Relaxed structures from a DFT study of La in place of Zr at the 180° domain wall on (010) in polar orthorhombic (Pca21) ZrO2

They can include metastable forms and reference structures, such as a clean host or a free molecule. Learned potentials proposed many of the starting structures, and made any amorphous part.

The defect with the wall at one place (LaO176Zr87, charge -1), relaxed in r2SCAN+rVV10:
264
Lattice="5.0826 5.2714 0 -5.0826 5.2714 0 0.0003 -0.0006 55.8337" pbc="T T T"
O -1.338 1.562 0.1
O -3.879 6.339 0.1
O 1.203 6.339 0.1
O -1.338 6.833 0.1
Zr -0.022 2.655 1.266
Zr -2.563 5.246 1.266
Zr 2.52 5.247 1.266
Zr -0.022 7.926 1.266
O 1.212 1.635 2.568
O -1.293 3.667 2.562
O -3.834 4.235 2.562
O 1.248 4.235 2.561
O -1.329 6.267 2.568
O 3.753 6.267 2.568
O 1.212 6.906 2.568
O -1.293 8.938 2.562
Zr 2.497 2.645 3.818
Zr -0.044 5.257 3.818
Zr 5.039 5.257 3.818
Zr 2.497 7.916 3.818
O -1.278 1.565 5.023
O -3.819 6.338 5.024
O 1.264 6.338 5.024
O -1.278 6.837 5.024
O 1.362 3.741 5.173
O -1.179 4.162 5.173
O 3.903 4.162 5.173
O 1.362 9.012 5.173
Zr 0.059 2.525 6.297
Zr -2.482 5.378 6.297
Zr 2.6 5.378 6.297
Zr 0.059 7.797 6.297
O 1.794 1.885 7.339
O -0.747 6.019 7.339
O 4.335 6.019 7.339
O 1.794 7.156 7.339
O -0.788 3.396 7.925
O -3.329 4.508 7.925
O 1.753 4.508 7.925
O -0.788 8.667 7.925
Zr -2.535 2.778 8.977
Zr 2.548 2.778 8.977
Zr 0.007 5.126 8.977
Zr 0.006 10.397 8.977
O -1.245 1.437 9.99
O -3.787 6.467 9.99
O 1.296 6.467 9.99
O -1.245 6.708 9.99
O 1.298 3.838 10.341
O -1.244 4.066 10.341
O 3.839 4.066 10.341
O 1.298 9.109 10.341
Zr 0.02 2.48 11.348
Zr -2.521 5.424 11.348
Zr 2.562 5.424 11.348
Zr 0.02 7.751 11.348
O 1.84 1.925 12.353
O -0.701 5.979 12.353
O 4.381 5.979 12.353
O 1.84 7.197 12.353
O -0.7 3.344 13.034
O -3.242 4.56 13.034
O 1.841 4.56 13.034
O -0.7 8.615 13.034
Zr -2.518 2.788 14.043
Zr 2.565 2.788 14.043
Zr 0.024 5.116 14.043
Zr 0.024 10.388 14.043
O -1.237 1.431 15.046
O -3.778 6.473 15.046
O 1.304 6.473 15.046
O -1.237 6.702 15.046
O 1.301 3.832 15.397
O -1.241 4.072 15.397
O 3.842 4.072 15.397
O 1.301 9.104 15.397
Zr 0.015 2.49 16.414
Zr -2.527 5.414 16.413
Zr 2.556 5.414 16.413
Zr 0.015 7.761 16.414
O 1.763 1.873 17.463
O -0.778 6.031 17.463
O 4.305 6.031 17.463
O 1.763 7.145 17.463
O -0.736 3.385 18.049
O -3.277 4.519 18.049
O 1.805 4.519 18.049
O -0.736 8.656 18.049
Zr -2.468 2.741 19.093
Zr 2.615 2.741 19.093
Zr 0.074 5.163 19.093
Zr 0.074 10.434 19.093
O -1.161 1.528 20.216
O -3.702 6.376 20.216
O 1.38 6.376 20.216
O -1.161 6.799 20.216
O 1.278 3.702 20.363
O -1.263 4.202 20.363
O 3.82 4.202 20.363
O 1.278 8.974 20.362
Zr -0.024 2.622 21.573
Zr -2.565 5.282 21.573
Zr 2.518 5.282 21.573
Zr -0.024 7.894 21.573
O 1.273 1.603 22.828
O -1.314 3.632 22.816
O -3.855 4.273 22.815
O 1.228 4.273 22.816
O -1.268 6.302 22.828
O 3.815 6.301 22.828
O 1.273 6.874 22.828
O -1.314 8.903 22.815
Zr 0.009 0.024 24.127
Zr 0.009 5.296 24.126
Zr -2.532 7.88 24.127
Zr 2.55 7.88 24.127
O 1.237 3.707 25.287
O -1.304 4.197 25.288
O 3.778 4.197 25.287
O 1.237 8.978 25.287
O -1.345 1.521 25.431
O -3.886 6.384 25.431
O 1.196 6.383 25.431
O -1.345 6.792 25.43
Zr -0.071 2.744 26.601
Zr -2.612 5.16 26.6
Zr 2.471 5.16 26.601
Zr -0.071 8.015 26.6
O -1.808 3.382 27.604
O -4.35 4.523 27.602
O 0.735 4.521 27.605
O -1.808 8.653 27.602
O 0.817 1.863 28.186
O -1.723 6.043 28.184
O 3.361 6.042 28.185
O 0.819 7.134 28.184
Zr 0.015 0.144 29.277
Zr 0.014 5.417 29.279
Zr -2.526 7.76 29.278
Zr 2.557 7.756 29.278
O 3.797 4.072 30.246
O 1.259 9.103 30.244
O 1.258 3.833 30.254
O -1.284 4.072 30.25
O -1.26 1.421 30.613
O -3.8 6.483 30.606
O 1.283 6.477 30.606
O -1.26 6.695 30.608
Zr 0.006 2.791 31.644
Zr -2.541 5.111 31.645
Zr 2.55 5.11 31.649
Zr 0.006 8.068 31.644
O -1.835 3.326 32.597
O -4.394 4.591 32.581
O 0.714 4.568 32.615
O -1.835 8.594 32.599
O 0.731 1.93 33.313
O -1.796 5.975 33.311
O 3.281 5.956 33.327
O 0.751 7.185 33.293
Zr 0.041 5.446 34.336
Zr -2.509 7.746 34.344
Zr 2.6 7.733 34.338
Zr 0.052 0.149 34.361
O 1.32 9.129 35.168
O 1.306 3.882 35.302
O -1.23 4.033 35.276
O 3.84 4.02 35.304
O -1.228 1.384 35.725
O -3.754 6.521 35.663
O 1.304 6.535 35.69
O -1.233 6.682 35.684
Zr 0.029 2.826 36.7
Zr -2.464 5.102 36.676
Zr 2.538 5.106 36.697
Zr 0.048 8.083 36.675
O -4.284 4.577 37.409
O 0.633 4.677 37.613
O -1.811 3.341 37.703
O -1.742 8.713 37.769
O 0.807 2.09 38.354
O -1.88 5.979 38.431
O 2.962 6.036 38.411
O 0.59 7.343 38.499
La -0.017 0.068 39.347
Zr 0.006 5.447 39.418
Zr -2.519 7.748 39.466
Zr 2.521 7.76 39.459
O 1.234 3.901 40.395
O -1.275 4.056 40.426
O 3.714 3.926 40.582
O 1.322 9.035 40.599
O 1.233 6.47 40.825
O -1.258 6.627 40.83
O -1.355 1.459 40.89
O -3.753 6.613 40.937
Zr 0 2.801 41.791
Zr -2.541 5.108 41.821
Zr 2.507 5.111 41.826
Zr -0.028 8.024 41.85
O -4.397 4.578 42.849
O 0.697 4.569 42.831
O -1.817 3.366 42.871
O -1.839 8.616 42.914
O 0.648 1.954 43.578
O -1.851 5.974 43.553
O 3.203 5.965 43.563
O 0.694 7.197 43.564
Zr -0.036 0.161 44.511
Zr -0.027 5.425 44.525
Zr -2.584 7.738 44.534
Zr 2.529 7.749 44.518
O 1.242 3.86 45.545
O 1.248 9.123 45.539
O -1.293 4.052 45.552
O 3.788 4.053 45.561
O -1.322 1.423 45.93
O -3.865 6.479 45.935
O 1.221 6.483 45.928
O -1.317 6.683 45.926
Zr -0.029 2.79 46.883
Zr -2.572 5.108 46.882
Zr 2.513 5.113 46.881
Zr -0.027 8.063 46.875
O -1.854 3.341 47.918
O 0.688 4.555 47.919
O -1.856 8.611 47.917
O 0.689 9.824 47.919
O 0.66 1.932 48.612
O -1.881 5.965 48.611
O 3.204 5.966 48.612
O 0.661 7.203 48.609
Zr -0.048 0.152 49.578
Zr -0.05 5.425 49.577
Zr -2.59 7.746 49.577
Zr 2.491 7.745 49.578
O 1.228 3.839 50.615
O -1.314 4.059 50.615
O 3.769 4.059 50.615
O 1.227 9.11 50.615
O -1.337 1.436 50.969
O -3.878 6.462 50.97
O 1.205 6.463 50.969
O -1.336 6.707 50.969
Zr -0.036 2.777 51.947
Zr -2.577 5.122 51.947
Zr 2.505 5.122 51.947
Zr -0.036 8.048 51.948
O -1.77 3.404 53.037
O -4.311 4.495 53.037
O 0.771 4.495 53.037
O -1.77 8.675 53.037
O 0.695 1.883 53.617
O -1.846 6.016 53.617
O 3.236 6.016 53.617
O 0.695 7.154 53.617
Zr 2.431 2.522 54.625
Zr -0.109 5.377 54.625
Zr 4.973 5.377 54.625
Zr 2.432 7.793 54.625
O 1.157 3.745 55.79
O -1.384 4.155 55.791
O 3.699 4.155 55.791
O 1.157 9.016 55.791

The defect with the wall at one place (LaO176Zr87, charge -1), relaxed in r2SCAN+rVV10:
264
Lattice="5.0826 5.2714 0 -5.0826 5.2714 0 0.0003 -0.0006 55.8337" pbc="T T T"
O -1.321 1.57 0.044
O -3.862 6.342 0.044
O 1.22 6.342 0.045
O -1.321 6.841 0.045
Zr -0.018 2.649 1.255
Zr -2.559 5.261 1.255
Zr 2.523 5.261 1.255
Zr -0.018 7.921 1.255
O 1.272 1.64 2.497
O -1.316 3.669 2.509
O -3.857 4.241 2.51
O 1.225 4.241 2.509
O -1.27 6.27 2.498
O 3.813 6.27 2.498
O 1.271 6.911 2.498
O -1.316 8.94 2.509
Zr 2.492 2.662 3.808
Zr -0.05 5.247 3.808
Zr 5.033 5.247 3.808
Zr 2.492 7.934 3.808
O -1.278 1.564 4.969
O -3.819 6.345 4.968
O 1.264 6.346 4.969
O -1.278 6.835 4.969
O 1.305 3.751 5.112
O -1.236 4.158 5.113
O 3.846 4.158 5.113
O 1.305 9.022 5.113
Zr 0.031 2.527 6.281
Zr -2.51 5.382 6.282
Zr 2.572 5.382 6.282
Zr 0.031 7.798 6.282
O 1.771 1.89 7.282
O -0.772 6.019 7.285
O 4.313 6.018 7.282
O 1.771 7.161 7.285
O -0.856 3.407 7.867
O -3.397 4.501 7.868
O 1.686 4.5 7.867
O -0.854 8.678 7.868
Zr -2.595 2.786 8.96
Zr 2.488 2.782 8.96
Zr -0.052 5.125 8.96
Zr -0.053 10.397 8.959
O -1.296 1.439 9.925
O -3.834 6.47 9.927
O 1.247 6.47 9.932
O -1.295 6.709 9.936
O 1.222 3.847 10.29
O -1.321 4.065 10.288
O 3.762 4.059 10.288
O 1.222 9.121 10.295
Zr -0.043 2.474 11.325
Zr -2.587 5.432 11.33
Zr 2.504 5.431 11.327
Zr -0.044 7.751 11.325
O 1.798 1.948 12.28
O -0.751 5.974 12.296
O 4.357 5.951 12.262
O 1.798 7.216 12.278
O -0.788 3.357 12.974
O -3.318 4.585 13.008
O 1.759 4.567 12.992
O -0.767 8.612 12.995
Zr -2.637 2.809 14.02
Zr 2.473 2.796 14.025
Zr -0.077 5.096 14.018
Zr -0.089 10.393 14.042
O -1.357 1.413 14.849
O 1.206 1.25 14.986
O 1.193 6.509 14.957
O -1.343 6.66 14.983
O 3.718 4.02 15.344
O 1.197 3.86 15.366
O -1.341 4.007 15.371
O 1.192 9.158 15.406
Zr -0.085 2.458 16.357
Zr -2.575 5.435 16.378
Zr 2.427 5.44 16.358
Zr -0.066 7.716 16.38
O 4.248 5.965 17.09
O -0.668 5.864 17.294
O 1.706 1.829 17.45
O 1.776 7.201 17.384
O -0.843 8.451 18.036
O -2.998 4.506 18.093
O 1.845 4.564 18.112
O -0.627 3.198 18.18
La -0.021 10.473 19.029
Zr -2.558 2.781 19.14
Zr 2.482 2.793 19.147
Zr -0.043 5.094 19.099
O 1.238 6.485 20.107
O -1.271 6.64 20.076
O -1.36 1.507 20.28
O -3.751 6.615 20.263
O 1.22 3.914 20.511
O -1.271 4.071 20.506
O 3.716 3.928 20.618
O 1.317 9.083 20.572
Zr -0.009 2.517 21.531
Zr -2.545 5.43 21.507
Zr 2.503 5.434 21.502
Zr -0.037 7.74 21.472
O -0.734 5.973 22.512
O 4.359 5.963 22.53
O 1.801 1.925 22.595
O 1.779 7.175 22.552
O -0.732 3.343 23.245
O -3.24 4.576 23.245
O 1.813 4.567 23.234
O -0.686 8.587 23.259
Zr -2.568 2.792 24.199
Zr 2.546 2.803 24.215
Zr -0.011 5.116 24.206
Zr -0.002 10.38 24.192
O -1.287 1.418 25.22
O -3.827 6.489 25.242
O 1.254 6.49 25.233
O -1.281 6.681 25.226
O 1.278 3.858 25.607
O -1.26 4.058 25.609
O 3.827 4.063 25.616
O 1.283 9.119 25.611
Zr -0.012 2.478 26.556
Zr -2.552 5.428 26.563
Zr 2.533 5.433 26.562
Zr -0.01 7.751 26.564
O 1.817 1.93 27.598
O -0.727 5.987 27.599
O 4.354 5.989 27.6
O 1.815 7.2 27.599
O -0.7 3.338 28.29
O -3.243 4.576 28.293
O 1.842 4.577 28.292
O -0.699 8.609 28.293
Zr -2.53 2.796 29.259
Zr 2.551 2.795 29.258
Zr 0.01 5.116 29.258
Zr 0.009 10.389 29.259
O -1.267 1.431 30.296
O -3.809 6.482 30.296
O 1.274 6.482 30.295
O -1.267 6.702 30.296
O 1.297 3.834 30.649
O -1.244 4.079 30.649
O 1.297 9.106 30.65
O 3.838 4.079 30.65
Zr -0.004 2.494 31.629
Zr -2.545 5.419 31.628
Zr 2.537 5.42 31.628
Zr -0.004 7.765 31.628
O 1.73 1.866 32.718
O -0.811 6.046 32.718
O 4.271 6.047 32.718
O 1.73 7.138 32.718
O -0.735 3.387 33.298
O -3.276 4.526 33.298
O 1.806 4.526 33.297
O -0.735 8.658 33.298
Zr -2.472 2.748 34.306
Zr 2.611 2.748 34.306
Zr 0.069 5.164 34.306
Zr 0.069 10.436 34.306
O -1.198 1.525 35.471
O -3.739 6.387 35.471
O 1.343 6.387 35.471
O -1.198 6.797 35.471
O 1.297 3.709 35.614
O -1.244 4.203 35.614
O 3.838 4.203 35.614
O 1.297 8.981 35.614
Zr -0.019 2.616 36.78
Zr -2.561 5.296 36.78
Zr 2.522 5.296 36.78
Zr -0.019 7.888 36.78
O 1.251 1.604 38.076
O -1.254 3.636 38.083
O -3.795 4.275 38.082
O 1.288 4.275 38.082
O -1.29 6.308 38.076
O 3.792 6.308 38.076
O 1.251 6.876 38.076
O -1.253 8.908 38.083
Zr 0.003 0.014 39.332
Zr 0.003 5.285 39.332
Zr -2.538 7.898 39.332
Zr 2.544 7.898 39.332
O 1.235 3.706 40.538
O -1.306 4.205 40.538
O 3.777 4.205 40.538
O 1.236 8.977 40.538
O -1.404 1.53 40.688
O -3.945 6.381 40.688
O 1.137 6.381 40.688
O -1.404 6.802 40.688
Zr -0.101 2.747 41.812
Zr -2.643 5.165 41.812
Zr 2.44 5.165 41.812
Zr -0.101 8.018 41.812
O -1.836 3.387 42.853
O 3.247 3.387 42.853
O 0.705 4.524 42.853
O 0.705 9.795 42.853
O 0.745 1.876 43.44
O -1.796 6.035 43.44
O 3.287 6.035 43.44
O 0.745 7.147 43.44
Zr -0.05 0.146 44.491
Zr -0.049 5.417 44.491
Zr -2.591 7.765 44.491
Zr 2.492 7.765 44.491
O 1.202 3.835 45.505
O -1.339 4.076 45.505
O 3.744 4.076 45.505
O 1.202 9.106 45.505
O -1.341 1.434 45.856
O -3.882 6.477 45.856
O 1.201 6.477 45.856
O -1.341 6.705 45.856
Zr -0.064 2.792 46.862
Zr -2.605 5.119 46.862
Zr 2.478 5.119 46.862
Zr -0.064 8.063 46.862
O -1.883 3.347 47.868
O 3.199 3.347 47.868
O 0.658 4.564 47.868
O 0.658 9.836 47.868
O 0.658 1.928 48.549
O -1.884 5.983 48.549
O 3.199 5.983 48.549
O 0.658 7.199 48.549
Zr -0.067 0.155 49.558
Zr -0.067 5.427 49.558
Zr -2.608 7.756 49.558
Zr 2.474 7.756 49.558
O 1.194 3.841 50.562
O -1.348 4.07 50.562
O 3.735 4.07 50.562
O 1.194 9.112 50.562
O -1.344 1.44 50.912
O -3.885 6.471 50.912
O 1.198 6.471 50.912
O -1.344 6.711 50.912
Zr -0.058 2.782 51.929
Zr -2.599 5.129 51.929
Zr 2.484 5.129 51.929
Zr -0.058 8.053 51.929
O -1.806 3.399 52.978
O 3.277 3.399 52.978
O -4.347 4.512 52.978
O 0.736 4.512 52.978
O 0.694 1.887 53.564
O -1.847 6.024 53.564
O 3.235 6.024 53.564
O 0.694 7.158 53.564
Zr 2.426 2.53 54.608
Zr -0.116 5.38 54.608
Zr 4.967 5.38 54.608
Zr 2.426 7.801 54.608
O 1.119 3.744 55.731
O -1.422 4.167 55.731
O 3.661 4.166 55.731
O 1.119 9.015 55.731

The defect with the wall at one place (LaO176Zr87, charge -1), relaxed in r2SCAN+rVV10:
264
Lattice="5.0826 5.2714 0 -5.0826 5.2714 0 0.0003 -0.0006 55.8337" pbc="T T T"
O -1.29 1.563 0.063
O -3.832 6.339 0.064
O 1.251 6.339 0.064
O -1.29 6.835 0.063
Zr 0.019 2.65 1.254
Zr -2.522 5.253 1.254
Zr 2.561 5.253 1.254
Zr 0.019 7.921 1.254
O 1.285 1.635 2.523
O -1.266 3.668 2.524
O -3.807 4.236 2.524
O 1.275 4.236 2.524
O -1.256 6.269 2.523
O 3.827 6.269 2.523
O 1.285 6.906 2.523
O -1.266 8.939 2.524
Zr -2.545 2.653 3.806
Zr 2.537 2.653 3.806
Zr -0.004 5.252 3.806
Zr -0.004 10.523 3.806
O -1.233 1.564 4.986
O -3.775 6.341 4.987
O 1.308 6.341 4.987
O -1.233 6.836 4.986
O 1.373 3.746 5.131
O -1.168 4.159 5.131
O 3.914 4.159 5.131
O 1.373 9.017 5.131
Zr 0.088 2.526 6.282
Zr -2.453 5.379 6.282
Zr 2.63 5.379 6.282
Zr 0.088 7.797 6.282
O -0.719 0.749 7.303
O -0.719 6.02 7.303
O -3.26 7.157 7.303
O 1.823 7.157 7.303
O -0.782 3.404 7.883
O -3.323 4.502 7.883
O 1.759 4.502 7.883
O -0.782 8.676 7.883
Zr -2.519 2.779 8.959
Zr 2.563 2.779 8.959
Zr 0.022 5.127 8.96
Zr 0.022 10.398 8.96
O -1.223 1.441 9.953
O -3.764 6.465 9.953
O 1.318 6.465 9.953
O -1.223 6.712 9.953
O 1.304 3.839 10.302
O -1.237 4.067 10.302
O 3.846 4.067 10.302
O 1.304 9.111 10.302
Zr 0.034 2.481 11.331
Zr -2.507 5.425 11.331
Zr 2.575 5.425 11.331
Zr 0.034 7.753 11.331
O 1.851 1.927 12.318
O -0.69 5.98 12.318
O 4.392 5.98 12.319
O 1.851 7.198 12.319
O -0.703 3.351 12.993
O -3.244 4.555 12.993
O 1.838 4.556 12.993
O -0.703 8.623 12.993
Zr -2.513 2.785 14.025
Zr 2.57 2.786 14.024
Zr 0.028 5.121 14.025
Zr 0.028 10.392 14.025
O -1.225 1.438 15.016
O -3.766 6.469 15.014
O 1.317 6.468 15.015
O -1.224 6.71 15.014
O 1.296 3.828 15.356
O -1.245 4.079 15.356
O 3.837 4.08 15.356
O 1.295 9.099 15.354
Zr 0.014 2.498 16.401
Zr -2.529 5.41 16.4
Zr 2.553 5.409 16.402
Zr 0.013 7.769 16.401
O 1.736 1.862 17.448
O -0.806 6.046 17.449
O 1.734 7.131 17.45
O 4.273 6.049 17.453
O -0.767 3.389 18.002
O -3.312 4.515 17.995
O 1.77 4.516 18.001
O -0.771 8.662 17.998
Zr -2.465 2.714 19.078
Zr 2.612 2.718 19.082
Zr 0.071 5.194 19.082
Zr 0.073 10.46 19.079
O -3.75 6.409 20.237
O 1.331 6.402 20.246
O -1.21 6.777 20.247
O -1.213 1.5 20.256
O 1.255 3.703 20.284
O -1.288 4.212 20.277
O 3.793 4.21 20.274
O 1.258 8.968 20.268
Zr -0.052 2.7 21.54
Zr -2.602 5.208 21.541
Zr 2.489 5.206 21.546
Zr -0.049 7.977 21.539
O -4.288 4.508 22.524
O -1.724 3.415 22.555
O 0.829 4.477 22.581
O -1.721 8.683 22.558
O 0.977 1.796 23.031
O -1.561 6.103 23.044
O 0.993 7.056 23.021
O 3.52 6.088 23.057
Zr 0.094 0.123 24.216
Zr 0.082 5.424 24.196
Zr 2.642 7.749 24.198
Zr -2.468 7.769 24.202
O 1.332 9.08 25.063
O 1.328 3.84 25.203
O -1.209 4.073 25.171
O 3.861 4.06 25.201
O -3.729 6.493 25.493
O 1.328 6.507 25.53
O -1.209 6.707 25.53
O -1.203 1.407 25.565
Zr 0.045 2.823 26.583
Zr -2.441 5.118 26.56
Zr 2.561 5.111 26.579
Zr 0.07 8.08 26.557
O -4.244 4.571 27.298
O 0.679 4.672 27.506
O -1.768 3.357 27.592
O -1.697 8.723 27.661
O 0.862 2.075 28.211
O -1.828 5.993 28.298
O 3.021 6.058 28.269
O 0.64 7.335 28.367
La 0.013 0.068 29.227
Zr 0.038 5.446 29.299
Zr -2.485 7.753 29.347
Zr 2.554 7.766 29.338
O 1.262 3.897 30.273
O -1.247 4.061 30.308
O 3.743 3.93 30.465
O 1.351 9.034 30.479
O 1.266 6.468 30.701
O -1.227 6.631 30.707
O -1.325 1.462 30.768
O -3.723 6.613 30.812
Zr 0.029 2.801 31.673
Zr -2.513 5.11 31.703
Zr 2.536 5.112 31.709
Zr 0.001 8.025 31.731
O -4.369 4.581 32.727
O 0.725 4.57 32.709
O -1.789 3.366 32.75
O -1.811 8.616 32.793
O -1.82 5.975 33.432
O 3.234 5.966 33.443
O 0.726 7.197 33.443
O 0.679 1.955 33.456
Zr -0.005 0.162 34.393
Zr 0.004 5.426 34.406
Zr -2.552 7.739 34.416
Zr 2.561 7.749 34.399
O 1.272 3.863 35.42
O -1.263 4.051 35.428
O 3.818 4.052 35.437
O 1.278 9.125 35.415
O -1.29 1.42 35.81
O -3.833 6.483 35.815
O 1.253 6.487 35.808
O -1.284 6.68 35.806
Zr 0 2.793 36.762
Zr -2.543 5.106 36.761
Zr 2.542 5.112 36.761
Zr 0.003 8.066 36.755
O -1.84 3.333 37.785
O -4.379 4.562 37.786
O 0.702 4.564 37.786
O -1.842 8.603 37.784
O 0.683 1.939 38.497
O -1.858 5.959 38.496
O 3.228 5.96 38.496
O 0.685 7.21 38.494
Zr -0.009 0.159 39.46
Zr -0.01 5.432 39.459
Zr -2.551 7.74 39.459
Zr 2.53 7.74 39.46
O 1.262 3.856 40.468
O -1.279 4.043 40.468
O 3.804 4.043 40.468
O 1.262 9.127 40.469
O -1.295 1.411 40.857
O -3.837 6.488 40.858
O 1.246 6.488 40.857
O -1.295 6.683 40.857
Zr -0.009 2.793 41.812
Zr -2.55 5.106 41.812
Zr 2.532 5.106 41.812
Zr -0.01 8.065 41.813
O -1.852 3.332 42.829
O -4.393 4.567 42.829
O 0.69 4.567 42.829
O -1.852 8.604 42.829
O 0.676 1.939 43.541
O -1.865 5.961 43.54
O 3.218 5.961 43.541
O 0.677 7.21 43.541
Zr -0.018 0.159 44.512
Zr -0.018 5.431 44.512
Zr -2.56 7.74 44.512
Zr 2.523 7.74 44.512
O 1.252 3.855 45.514
O -1.289 4.045 45.514
O 3.794 4.045 45.514
O 1.253 9.126 45.514
O -1.3 1.413 45.9
O -3.842 6.487 45.9
O 1.241 6.487 45.9
O -1.3 6.684 45.9
Zr -0.016 2.792 46.866
Zr -2.557 5.108 46.866
Zr 2.526 5.108 46.866
Zr -0.016 8.064 46.866
O -1.848 3.338 47.881
O -4.389 4.562 47.881
O 0.693 4.562 47.881
O -1.848 8.609 47.881
O 0.679 1.933 48.579
O -1.862 5.967 48.579
O 3.221 5.967 48.579
O 0.679 7.205 48.579
Zr -0.029 0.154 49.564
Zr -0.029 5.425 49.564
Zr -2.57 7.747 49.564
Zr 2.513 7.747 49.564
O 1.241 3.841 50.579
O -1.3 4.06 50.579
O 3.783 4.06 50.579
O 1.241 9.112 50.579
O -1.308 1.434 50.934
O -3.849 6.467 50.935
O 1.234 6.467 50.935
O -1.308 6.705 50.934
Zr -0.015 2.778 51.932
Zr -2.556 5.123 51.932
Zr 2.527 5.123 51.932
Zr -0.014 8.049 51.932
O -1.76 3.396 52.996
O -4.301 4.505 52.996
O 0.781 4.505 52.996
O -1.76 8.668 52.996
O 0.726 1.885 53.584
O -1.815 6.015 53.584
O 3.268 6.015 53.584
O 0.727 7.157 53.584
Zr -0.077 0.107 54.611
Zr -0.077 5.378 54.611
Zr -2.618 7.795 54.611
Zr 2.464 7.795 54.611
O 1.172 3.743 55.75
O 1.172 9.015 55.75
O -1.369 4.158 55.75
O 3.714 4.158 55.75
